Relaxed structures: P-3m1 CaMg2As2(0001) on P63mc CdSe(0001)A

4 cells of CaMg2As2(0001) on 4 of CdSe(0001)A, with [1-210] along [11-20]; the film is strained by −0.2% and −0.2% in the plane and +0.1% along its normal. The learned potential PET-MAD placed the film on the substrate, for up to three pairs of terminations. DFT then relaxed up to 6 Å on each side of the interface, with the rest of the substrate held and the rest of the film rigid, and the same atoms of each slab alone.

The interface (24 As, 12 Ca, 28 Cd, 24 Mg and 28 Se atoms), relaxed in r2SCAN+rVV10:
116
Lattice="8.6569 0 0 -4.3285 7.4971 0 0 0 57.6" pbc="T T F"
Cd 6.493 3.735 6.807
Se 2.168 1.248 7.601
Se 6.497 1.343 7.836
Se -0.092 4.949 7.822
Se 4.42 4.94 7.841
Cd 2.167 6.235 8.502
Cd 0.19 2.4 8.804
Cd 4.155 2.378 8.806
Cd -2.165 6.456 8.805
Se 2.164 6.247 11.221
Se 0.008 2.495 11.424
Se 4.32 2.494 11.426
Se -2.165 6.257 11.426
Cd 2.164 1.25 12.23
Cd 6.493 1.25 12.23
Cd 0 4.998 12.23
Cd 4.329 4.998 12.23
Se 2.164 1.25 14.883
Se 6.493 1.25 14.883
Se 0 4.998 14.883
Se 4.329 4.998 14.883
Cd 0 2.499 15.755
Cd 4.329 2.499 15.755
Cd -2.164 6.248 15.755
Cd 2.164 6.248 15.755
Se 0 2.499 18.407
Se 4.329 2.499 18.407
Se -2.164 6.248 18.407
Se 2.164 6.248 18.407
Cd 2.164 1.25 19.279
Cd 6.493 1.25 19.279
Cd 0 4.998 19.279
Cd 4.329 4.998 19.279
Se 2.164 1.25 21.932
Se 6.493 1.25 21.932
Se 0 4.998 21.932
Se 4.329 4.998 21.932
Cd 0 2.499 22.804
Cd 4.329 2.499 22.804
Cd -2.164 6.248 22.804
Cd 2.164 6.248 22.804
Se -0.009 2.488 25.449
Se 4.343 2.488 25.449
Se -2.162 6.212 25.45
Se 2.167 6.23 25.422
Cd 2.166 1.229 26.246
Cd 6.494 1.218 26.323
Cd 0.015 4.988 26.325
Cd 4.314 4.988 26.329
Se 6.507 0.989 28.947
Se 2.18 1.202 28.914
Se 0.199 5.056 28.95
Se 4.146 5.064 28.955
Cd -0.107 2.52 29.607
Cd 4.468 2.526 29.609
Cd -2.152 6.055 29.61
Mg 6.507 1.039 31.602
Mg 2.179 1.2 31.642
Mg 0.152 5.028 31.604
Mg 4.204 5.029 31.608
As -0.006 2.46 32.365
As 4.362 2.46 32.37
As -2.15 6.176 32.37
As 2.178 6.197 32.651
Ca 2.177 3.709 34.227
Ca 6.506 3.697 34.169
Ca 0.023 7.44 34.228
Ca 4.332 7.441 34.227
As 2.177 1.197 35.967
As 6.506 1.209 35.984
As 0.003 4.94 35.984
As 4.352 4.94 35.984
Mg 0.012 2.448 36.804
Mg 4.341 2.448 36.804
Mg -2.152 6.196 36.804
Mg 2.177 6.196 36.804
Mg 2.176 1.198 38.709
Mg 6.505 1.198 38.709
Mg 0.012 4.947 38.709
Mg 4.341 4.947 38.709
As 0.012 2.448 39.528
As 4.341 2.448 39.528
As -2.152 6.196 39.528
As 2.177 6.196 39.528
Ca 2.176 3.697 41.31
Ca 6.505 3.697 41.31
Ca 0.012 7.446 41.31
Ca 4.341 7.446 41.31
As 2.176 1.198 43.092
As 6.505 1.198 43.092
As 0.012 4.947 43.092
As 4.341 4.947 43.092
Mg 0.012 2.448 43.912
Mg 4.341 2.448 43.912
Mg -2.152 6.196 43.912
Mg 2.177 6.196 43.912
Mg 2.176 1.198 45.816
Mg 6.505 1.198 45.816
Mg 0.012 4.947 45.816
Mg 4.341 4.947 45.816
As 0.013 2.448 46.635
As 4.341 2.448 46.635
As -2.151 6.196 46.635
As 2.177 6.196 46.635
Ca 2.175 3.702 48.386
Ca 6.503 3.702 48.386
Ca 0.01 7.451 48.386
Ca 4.339 7.451 48.386
As 2.173 1.198 50.221
As 6.501 1.198 50.221
As 0.009 4.947 50.221
As 4.337 4.947 50.221
Mg 0.007 2.447 50.845
Mg 4.335 2.447 50.845
Mg -2.157 6.196 50.845
Mg 2.171 6.196 50.845

The slab of P63mc CdSe(0001)A alone (28 Cd and 28 Se atoms), relaxed in r2SCAN+rVV10:
56
Lattice="8.6569 0 0 -4.3285 7.4971 0 0 0 35.84" pbc="T T F"
Cd 6.493 3.735 6.82
Se 2.168 1.248 7.614
Se 6.497 1.343 7.849
Se -0.092 4.949 7.835
Se 4.42 4.94 7.854
Cd 2.167 6.235 8.515
Cd 0.19 2.4 8.817
Cd 4.155 2.378 8.819
Cd -2.165 6.456 8.818
Se 2.164 6.247 11.234
Se 0.008 2.495 11.437
Se 4.32 2.494 11.439
Se -2.165 6.257 11.439
Cd 2.164 1.25 12.244
Cd 6.493 1.25 12.244
Cd 0 4.998 12.244
Cd 4.329 4.998 12.244
Se 2.164 1.25 14.896
Se 6.493 1.25 14.896
Se 0 4.998 14.896
Se 4.329 4.998 14.896
Cd 0 2.499 15.768
Cd 4.329 2.499 15.768
Cd -2.164 6.248 15.768
Cd 2.164 6.248 15.768
Se 0 2.499 18.421
Se 4.329 2.499 18.421
Se -2.164 6.248 18.421
Se 2.164 6.248 18.421
Cd 2.164 1.25 19.292
Cd 6.493 1.25 19.292
Cd 0 4.998 19.292
Cd 4.329 4.998 19.292
Se 2.164 1.25 21.945
Se 6.493 1.25 21.945
Se 0 4.998 21.945
Se 4.329 4.998 21.945
Cd 0 2.499 22.817
Cd 4.329 2.499 22.817
Cd -2.164 6.248 22.817
Cd 2.164 6.248 22.817
Se 2.155 6.246 25.414
Se -0.023 2.506 25.476
Se 4.344 2.508 25.477
Se -2.171 6.222 25.476
Cd 2.16 1.247 26.307
Cd 6.486 1.194 26.39
Cd 0.037 5.021 26.389
Cd 4.27 5.025 26.389
Se 6.495 0.997 29.027
Se 2.169 1.242 28.989
Cd -0.151 2.581 29.011
Cd 4.491 2.594 29.014
Se 0.213 5.114 29.026
Se 4.091 5.129 29.026
Cd -2.172 6.053 29.013

The strained slab of P-3m1 CaMg2As2(0001) alone (24 As, 12 Ca and 24 Mg atoms), relaxed in r2SCAN+rVV10:
60
Lattice="8.6569 0 0 -4.3285 7.4971 0 0 0 33.6" pbc="T T F"
Mg 2.176 1.196 7.268
Mg 6.505 1.196 7.266
Mg 0.012 4.944 7.266
Mg 4.341 4.943 7.266
As 0.013 2.444 7.894
As 4.342 2.444 7.894
As -2.151 6.193 7.894
As 2.177 6.192 7.893
Ca 2.18 3.691 9.725
Ca 6.508 3.69 9.726
Ca 0.016 7.438 9.725
Ca 4.343 7.438 9.725
As 2.18 1.189 11.476
As 6.509 1.189 11.476
As 0.016 4.938 11.476
As 4.345 4.938 11.476
Mg 0.016 2.439 12.294
Mg 4.345 2.439 12.294
Mg -2.148 6.188 12.294
Mg 2.18 6.188 12.294
Mg 2.18 1.19 14.198
Mg 6.509 1.19 14.198
Mg 0.016 4.938 14.198
Mg 4.345 4.938 14.198
As 0.016 2.439 15.018
As 4.345 2.439 15.018
As -2.148 6.188 15.018
As 2.18 6.188 15.018
Ca 2.18 3.689 16.8
Ca 6.509 3.689 16.8
Ca 0.016 7.437 16.8
Ca 4.345 7.437 16.8
As 2.18 1.19 18.582
As 6.509 1.19 18.582
As 0.016 4.938 18.582
As 4.345 4.938 18.582
Mg 0.016 2.439 19.401
Mg 4.345 2.439 19.401
Mg -2.148 6.188 19.401
Mg 2.18 6.188 19.401
Mg 2.18 1.19 21.306
Mg 6.509 1.19 21.306
Mg 0.016 4.938 21.306
Mg 4.345 4.938 21.306
As 0.017 2.439 22.125
As 4.345 2.439 22.125
As -2.147 6.188 22.125
As 2.181 6.188 22.125
Ca 2.178 3.694 23.875
Ca 6.507 3.694 23.875
Ca 0.014 7.442 23.875
Ca 4.343 7.442 23.875
As 2.177 1.19 25.711
As 6.505 1.19 25.711
As 0.012 4.938 25.711
As 4.341 4.938 25.711
Mg 0.011 2.439 26.334
Mg 4.339 2.439 26.334
Mg -2.153 6.187 26.334
Mg 2.175 6.187 26.334

The interface (24 As, 12 Ca, 28 Cd, 24 Mg and 28 Se atoms), relaxed in r2SCAN+rVV10:
116
Lattice="8.6569 0 0 -4.3285 7.4971 0 0 0 57.6" pbc="T T F"
Se 2.164 1.189 6.878
Se -0.056 5.033 6.881
Se 4.388 5.036 6.883
Cd 0.44 2.755 7.963
Cd 3.894 2.754 7.957
Cd 2.164 5.75 7.956
Cd -2.161 6.254 7.967
Se -0.002 2.505 10.556
Se 4.327 2.504 10.553
Se -2.165 6.254 10.625
Se 2.164 6.253 10.551
Cd 2.163 1.253 11.446
Cd 6.491 1.254 11.439
Cd -0.002 5.006 11.445
Cd 4.331 5.004 11.445
Se 2.164 1.25 14.094
Se 6.493 1.25 14.094
Se 0 4.998 14.094
Se 4.329 4.998 14.094
Cd 0 2.499 14.966
Cd 4.329 2.499 14.966
Cd -2.164 6.248 14.966
Cd 2.164 6.248 14.966
Se 0 2.499 17.619
Se 4.329 2.499 17.619
Se -2.164 6.248 17.619
Se 2.164 6.248 17.619
Cd 2.164 1.25 18.491
Cd 6.493 1.25 18.491
Cd 0 4.998 18.491
Cd 4.329 4.998 18.491
Se 2.164 1.25 21.143
Se 6.493 1.25 21.143
Se 0 4.998 21.143
Se 4.329 4.998 21.143
Cd 0 2.499 22.015
Cd 4.329 2.499 22.015
Cd -2.164 6.248 22.015
Cd 2.164 6.248 22.015
Se 0 2.499 24.668
Se 4.329 2.499 24.668
Se -2.164 6.248 24.668
Se 2.164 6.248 24.668
Cd 2.229 1.212 25.494
Cd 6.423 1.212 25.497
Cd -0.002 5.077 25.496
Cd 4.326 5 25.706
Cd 0.026 2.49 27.882
Se 2.363 1.139 28.098
Se 6.338 1.14 28.099
Se 0.021 5.197 28.098
Se 4.344 4.993 28.489
Cd 4.354 2.413 29.396
Cd -2.073 6.275 29.396
Cd 2.113 6.282 29.398
Se -0.002 2.506 30.406
Mg 4.342 4.995 31.515
Mg 1.85 1.436 31.811
Mg 6.824 1.431 31.825
Mg 0.013 4.629 31.825
As 4.339 2.459 32.159
As -2.12 6.266 32.159
As 2.144 6.265 32.159
As 0.016 2.496 33.493
Ca 0.012 7.496 34.2
Ca 2.244 3.781 34.418
Ca 6.443 3.783 34.419
Ca 4.346 7.42 34.418
As 2.223 1.221 36.121
As 6.462 1.222 36.121
As 0.013 5.047 36.121
As 4.341 4.997 36.113
Mg 0.013 2.498 36.933
Mg 4.341 2.498 36.933
Mg -2.152 6.246 36.933
Mg 2.177 6.246 36.933
Mg 2.177 1.248 38.837
Mg 6.505 1.248 38.837
Mg 0.013 4.997 38.837
Mg 4.341 4.997 38.837
As 0.013 2.498 39.656
As 4.341 2.498 39.656
As -2.152 6.246 39.656
As 2.177 6.246 39.656
Ca -2.152 3.747 41.438
Ca 2.177 3.747 41.438
Ca -4.316 7.496 41.438
Ca 0.013 7.496 41.438
As 2.177 1.248 43.22
As 6.505 1.248 43.22
As 0.013 4.997 43.22
As 4.341 4.997 43.22
Mg 0.013 2.498 44.04
Mg 4.341 2.498 44.04
Mg -2.152 6.246 44.04
Mg 2.177 6.246 44.04
Mg 2.177 1.248 45.944
Mg 6.505 1.248 45.944
Mg 0.013 4.997 45.944
Mg 4.341 4.997 45.944
As 0.013 2.498 46.763
As 4.342 2.498 46.763
As -2.151 6.246 46.763
As 2.178 6.246 46.763
Ca 0.011 0.004 48.514
Ca 4.339 0.004 48.514
Ca -2.154 3.752 48.514
Ca 2.175 3.752 48.514
As 2.173 1.248 50.349
As 6.502 1.248 50.349
As 0.009 4.997 50.349
As 4.337 4.997 50.349
Mg 0.007 2.497 50.973
Mg 4.336 2.497 50.973
Mg -2.157 6.246 50.973
Mg 2.172 6.246 50.973

The slab of P63mc CdSe(0001)A alone (28 Cd and 28 Se atoms), relaxed in r2SCAN+rVV10:
56
Lattice="8.6569 0 0 -4.3285 7.4971 0 0 0 38.4" pbc="T T F"
Se 2.164 1.189 7.034
Se -0.056 5.033 7.037
Se 4.388 5.036 7.039
Cd 0.44 2.755 8.119
Cd 3.894 2.754 8.113
Cd 2.164 5.75 8.112
Cd -2.161 6.254 8.123
Se -0.002 2.505 10.711
Se 4.327 2.504 10.709
Se 2.164 6.253 10.707
Se -2.165 6.254 10.781
Cd 2.163 1.253 11.601
Cd 6.491 1.254 11.595
Cd -0.002 5.006 11.601
Cd 4.331 5.004 11.601
Se 2.164 1.25 14.25
Se 6.493 1.25 14.25
Se 0 4.998 14.25
Se 4.329 4.998 14.25
Cd 0 2.499 15.122
Cd 4.329 2.499 15.122
Cd -2.164 6.248 15.122
Cd 2.164 6.248 15.122
Se 0 2.499 17.775
Se 4.329 2.499 17.775
Se -2.164 6.248 17.775
Se 2.164 6.248 17.775
Cd 2.164 1.25 18.646
Cd 6.493 1.25 18.646
Cd 0 4.998 18.646
Cd 4.329 4.998 18.646
Se 2.164 1.25 21.299
Se 6.493 1.25 21.299
Se 0 4.998 21.299
Se 4.329 4.998 21.299
Cd 0 2.499 22.171
Cd 4.329 2.499 22.171
Cd -2.164 6.248 22.171
Cd 2.164 6.248 22.171
Se 0 2.499 24.823
Se 4.329 2.499 24.823
Se -2.164 6.248 24.823
Se 2.164 6.248 24.823
Cd 2.162 1.268 25.541
Cd 0.016 4.983 25.688
Cd 4.309 4.982 25.692
Cd 6.49 1.299 25.9
Se 2.174 1.106 28.104
Se 0.102 4.868 28.343
Se 4.253 4.862 28.349
Cd -2.154 6.092 28.41
Se 6.499 1.498 28.674
Cd 2.18 6.402 28.744
Cd 0.38 2.41 29.632
Cd 3.984 2.397 29.637
Se 2.182 2.959 31.375
